Relaxed surfaces of SrZnBiH (P3m1)

Miller indices refer to the conventional cell with roughly a = 4.5 Å, c = 5.1 Å. A slab's termination, or an adsorbate's site, needn't be the most stable one. Unless it was free, the lattice is the bulk crystal's, which may come from another functional.

A (01-12) slab (7 Bi, 7 H, 7 Sr and 7 Zn atoms), relaxed in r2SCAN with the first 12 atoms held:
28
Lattice="4.5251 0 0 0 9.3443 0 0 0 29.6159" pbc="T T F"
Bi 0 0.94 12.018
Zn 2.263 8.759 11.967
Sr 0 6.58 12.925
H 2.263 7.842 13.381
Zn 0 2.702 14.101
Bi 2.263 4.227 14.152
Sr 2.263 0.523 15.059
H 0 1.785 15.515
Zn 2.263 5.989 16.235
Bi 0 7.514 16.286
Sr 0 3.81 17.193
H 2.263 5.072 17.648
H 2.263 0.5 7.772
Bi 0 3.535 7.812
Zn 2.263 2.155 7.856
Sr 0 9.258 8.791
Zn 0 5.43 9.786
Bi 2.263 6.956 9.845
Sr 2.263 3.43 10.911
H 0 4.601 11.29
Bi 2.263 1.49 18.378
Zn 0 9.265 18.354
Sr 2.263 6.986 19.235
H 0 8.486 19.899
Zn 2.263 3.517 20.523
Bi 0 4.94 20.735
Sr 0 1.471 21.078
H 2.263 2.19 21.723

A (11-20) slab (7 Bi, 7 H, 7 Sr and 7 Zn atoms), relaxed in r2SCAN:
28
Lattice="5.0876 0 0 0 7.8378 0 0 0 28.9754" pbc="T T F"
H 1.004 6.02 6.685
Bi 2.57 2.503 7.506
Zn 1.885 5.051 7.632
Sr 0.013 0.195 7.827
Bi 2.703 6.469 9.846
Zn 2.084 1.352 9.931
H 0.349 1.241 10.041
Sr 4.908 3.734 10.005
H 0.304 5.172 12.165
Zn 1.994 5.159 12.166
Sr 5.051 7.758 12.198
Bi 2.74 2.541 12.285
H 0.258 1.209 14.488
Zn 1.934 1.185 14.488
Sr 0.015 3.867 14.488
Bi 2.748 6.437 14.488
Bi 2.74 2.541 16.691
H 0.304 5.172 16.81
Zn 1.994 5.159 16.809
Sr 5.051 7.758 16.777
H 0.349 1.241 18.934
Zn 2.084 1.352 19.044
Sr 4.908 3.734 18.971
Bi 2.703 6.469 19.13
Sr 0.013 0.195 21.148
Zn 1.885 5.051 21.344
Bi 2.57 2.503 21.469
H 1.004 6.02 22.29

A (01-12) slab (14 Bi, 14 H, 14 Sr and 14 Zn atoms), relaxed in r2SCAN with the first 28 atoms held:
56
Lattice="4.5251 0 0 0 18.6885 0 0 0 30.3867" pbc="T T F"
Bi 0 0.94 12.018
Zn 2.263 8.759 11.967
Bi 0 10.284 12.018
Zn 2.263 18.104 11.967
Sr 0 6.58 12.925
Sr 0 15.924 12.925
H 2.263 7.842 13.381
H 2.263 17.186 13.381
Zn 0 2.702 14.101
Zn 0 12.046 14.101
Bi 2.263 4.227 14.152
Bi 2.263 13.571 14.152
Sr 2.263 0.523 15.059
Sr 2.263 9.867 15.059
H 0 1.785 15.515
H 0 11.129 15.515
Zn 2.263 5.989 16.235
Zn 2.263 15.334 16.235
Bi 0 7.514 16.286
Bi 0 16.858 16.286
Sr 0 3.81 17.193
Sr 0 13.154 17.193
H 2.263 5.072 17.648
H 2.263 14.416 17.648
Bi 2.263 1.457 18.419
Zn 0 9.276 18.369
Bi 2.263 10.801 18.419
Zn 0 18.621 18.369
Bi 0 3.526 7.758
H 2.263 0.478 7.888
Zn 2.263 2.155 7.866
H 2.263 10.701 8.836
Sr 0 18.651 8.84
Sr 0 9.412 8.933
H 0 13.119 9.534
Zn 0 5.479 9.717
Bi 2.263 7.007 9.752
Bi 2.263 16.172 9.832
Zn 0 14.735 9.867
Sr 2.263 12.501 10.686
Sr 2.263 3.476 10.904
H 0 4.641 11.216
Sr 2.263 6.912 19.285
Sr 2.263 16.514 19.419
H 0 17.673 19.748
H 0 8.455 19.886
Zn 2.263 3.439 20.634
Bi 0 4.885 20.598
Bi 0 14.094 20.582
Zn 2.263 12.701 20.68
Sr 0 10.641 21.161
Sr 0 1.179 21.385
H 2.263 2.253 21.78
H 2.263 11.376 21.827
Zn 0 16.306 22.218
Bi 2.263 17.568 22.881

A (11-22) slab (7 Bi, 7 H, 7 Sr and 7 Zn atoms), relaxed in r2SCAN with the first 10 atoms held:
28
Lattice="6.8089 0 0 0 7.8378 0 0 0 27.187" pbc="T T F"
Zn 5.297 5.225 12.201
Sr 2.306 3.919 12.569
Bi 5.885 2.613 12.725
H 2.534 1.306 12.772
Zn 3.793 1.306 13.892
Sr 0.802 0 14.26
Bi 4.381 6.531 14.415
H 1.03 5.225 14.462
Zn 2.289 5.225 15.582
Sr 6.108 3.919 15.951
H 6.537 5.072 7.992
Zn 0.991 4.911 9.005
Bi 2.064 2.493 9.16
Sr 5.096 3.642 9.361
H 5.408 1.251 9.522
Zn 0.049 1.193 10.345
Sr 3.787 0.09 10.957
H 4.058 5.284 11.052
Bi 0.651 6.534 11.133
Bi 2.827 2.605 16.106
H 6.333 1.362 16.191
Zn 0.709 1.435 17.417
Sr 4.616 0.076 17.554
Bi 1.263 6.608 17.85
Zn 6.104 5.124 18.971
Sr 2.811 3.934 19.119
H 4.627 5.878 19.069
Bi 6.292 2.569 19.61

A (01-11) slab (5 Bi, 5 H, 5 Sr and 5 Zn atoms), relaxed in r2SCAN with the first 4 atoms held:
20
Lattice="4.5251 0 0 -2.2626 6.422 0 0 0 28.847" pbc="T T F"
Zn 0 0.743 13.909
Sr 0 4.792 14.089
Bi 2.263 2.164 14.464
H 2.263 5.83 14.938
H 2.263 0.673 7.131
Zn 2.263 2.18 7.821
Bi 0 3.571 8.017
Sr 2.263 6.241 7.978
Zn 0 4.726 10.618
Sr 2.263 2.368 11.169
Bi 2.263 6.127 11.292
H 0 3.397 11.65
Zn 2.263 3.208 17.017
Sr 0 0.778 17.367
Bi 0 4.604 17.538
H 2.263 1.849 17.997
Sr 2.263 3.202 20.279
Zn 0 5.628 20.302
Bi 0 0.591 20.83
H 0 4.101 20.951
